Relaxed structures from a DFT study of one Pd atom on free-standing monolayer 1H-NbS2 with two S vacancies, one in each face and as close as they can be

They can include metastable forms and reference structures, such as a clean host or a free molecule. Learned potentials proposed many of the starting structures, and made any amorphous part.

A slab (Nb16PdS30), relaxed in rev-vdW-DF2:
47
Lattice="13.3287 0 0 -6.6643 11.543 0 0 0 17" pbc="T T F"
S 3.333 0.003 6.898
S 6.676 0.013 6.946
S 10.021 0.004 6.921
S -1.653 2.868 6.92
S 1.667 2.877 6.9
S 5.017 2.89 6.909
S 8.326 2.892 6.923
S 0.008 5.75 6.89
S 3.349 5.766 6.936
S 6.674 5.759 6.91
S 9.995 5.76 6.946
S -4.997 8.661 6.898
S -1.67 8.664 6.888
S 1.692 8.668 6.89
S 5.01 8.667 6.901
Pd 13.315 0.011 7.173
Nb 4.999 1.004 8.492
Nb 8.352 1.006 8.503
Nb 1.888 1.08 8.517
Nb 3.376 3.821 8.486
Nb 9.972 3.812 8.503
Nb 0.012 3.859 8.472
Nb 6.66 3.853 8.491
Nb -1.632 6.741 8.465
Nb 1.653 6.746 8.462
Nb 5.046 6.716 8.487
Nb 8.298 6.718 8.493
Nb 6.676 9.373 8.518
Nb -3.303 9.606 8.462
Nb 0.015 9.592 8.465
Nb 3.331 9.608 8.473
Nb 11.448 1.089 8.566
S -3.322 5.777 10.023
S 0.009 5.761 10.037
S 3.335 5.774 10.017
S -1.668 8.663 10.034
S 1.683 8.66 10.039
S 0.003 11.537 10.023
S -1.634 2.906 10.112
S 1.655 2.889 10.087
S 5.01 2.89 10.07
S 8.32 2.896 10.075
S 6.67 5.765 10.07
S -4.973 8.677 10.087
S 4.993 8.671 10.089
S -3.334 11.517 10.086
S 3.334 11.511 10.112

A slab (Nb16PdS30), relaxed in rev-vdW-DF2:
47
Lattice="13.3287 0 0 -6.6643 11.543 0 0 0 17" pbc="T T F"
S -1.644 2.896 6.891
S 1.645 2.881 6.912
S 5 2.881 6.928
S 8.311 2.887 6.924
S 6.661 5.756 6.928
S -4.981 8.667 6.91
S 4.982 8.661 6.908
S -3.344 11.509 6.913
S 3.326 11.504 6.89
S -3.331 5.768 6.977
S 0 5.752 6.963
S 3.325 5.765 6.982
S -1.678 8.654 6.965
S 1.674 8.652 6.961
S -0.006 11.529 6.976
Nb 11.44 1.08 8.439
Nb 4.989 0.996 8.506
Nb 8.343 0.999 8.497
Nb 1.877 1.072 8.483
Nb 0.003 3.849 8.529
Nb 3.366 3.812 8.513
Nb 6.65 3.845 8.508
Nb 9.961 3.803 8.497
Nb -1.642 6.733 8.534
Nb 1.644 6.737 8.537
Nb 5.038 6.708 8.512
Nb 8.287 6.709 8.506
Nb 6.667 9.363 8.476
Nb -3.313 9.598 8.536
Nb 0.005 9.583 8.534
Nb 3.324 9.601 8.527
Pd 6.644 11.542 9.827
S 6.666 0.004 10.053
S 1.659 2.868 10.1
S 5.008 2.881 10.09
S 8.315 2.884 10.077
S 11.665 2.861 10.081
S -0.002 5.741 10.109
S 3.34 5.758 10.063
S 6.664 5.75 10.09
S 9.985 5.752 10.053
S -1.68 8.656 10.11
S 1.683 8.66 10.109
S 5.002 8.658 10.097
S 8.322 8.653 10.099
S -3.34 11.537 10.1
S 3.345 11.538 10.08

A slab (Nb16S30), relaxed in rev-vdW-DF2:
46
Lattice="13.3287 0 0 -6.6643 11.543 0 0 0 17" pbc="T T F"
S 3.258 0.003 6.95
S 10.061 0.007 6.947
S 1.653 2.785 6.949
S 8.344 2.85 6.948
S 11.665 2.784 6.947
S -0.001 5.734 6.945
S 3.333 5.743 6.911
S 9.992 5.744 6.904
S -1.674 8.634 6.944
S 1.673 8.635 6.945
S 5.054 8.677 6.949
S 8.267 8.678 6.95
S -0.003 11.519 6.904
S 4.979 2.849 6.951
S 6.663 5.765 6.951
Nb 1.638 0.916 8.5
Nb 5.047 0.916 8.5
Nb 8.286 0.917 8.5
Nb 11.685 0.921 8.499
Nb -0.007 3.796 8.5
Nb 6.673 3.814 8.5
Nb 3.341 3.86 8.5
Nb 9.989 3.866 8.5
Nb -1.688 6.688 8.5
Nb 1.689 6.692 8.5
Nb 4.968 6.678 8.5
Nb 8.37 6.672 8.5
Nb -3.343 9.597 8.5
Nb 0.004 9.619 8.5
Nb 3.349 9.61 8.5
Nb 6.666 9.625 8.5
S 4.979 2.849 10.049
S 6.663 5.765 10.049
S 3.259 0.003 10.051
S 10.062 0.007 10.053
S 1.653 2.785 10.052
S 11.665 2.784 10.053
S 8.344 2.85 10.052
S -0.001 5.734 10.055
S 3.333 5.743 10.089
S 9.992 5.744 10.096
S -1.674 8.634 10.056
S 1.673 8.635 10.055
S 5.054 8.677 10.051
S 8.267 8.678 10.051
S -0.003 11.519 10.096
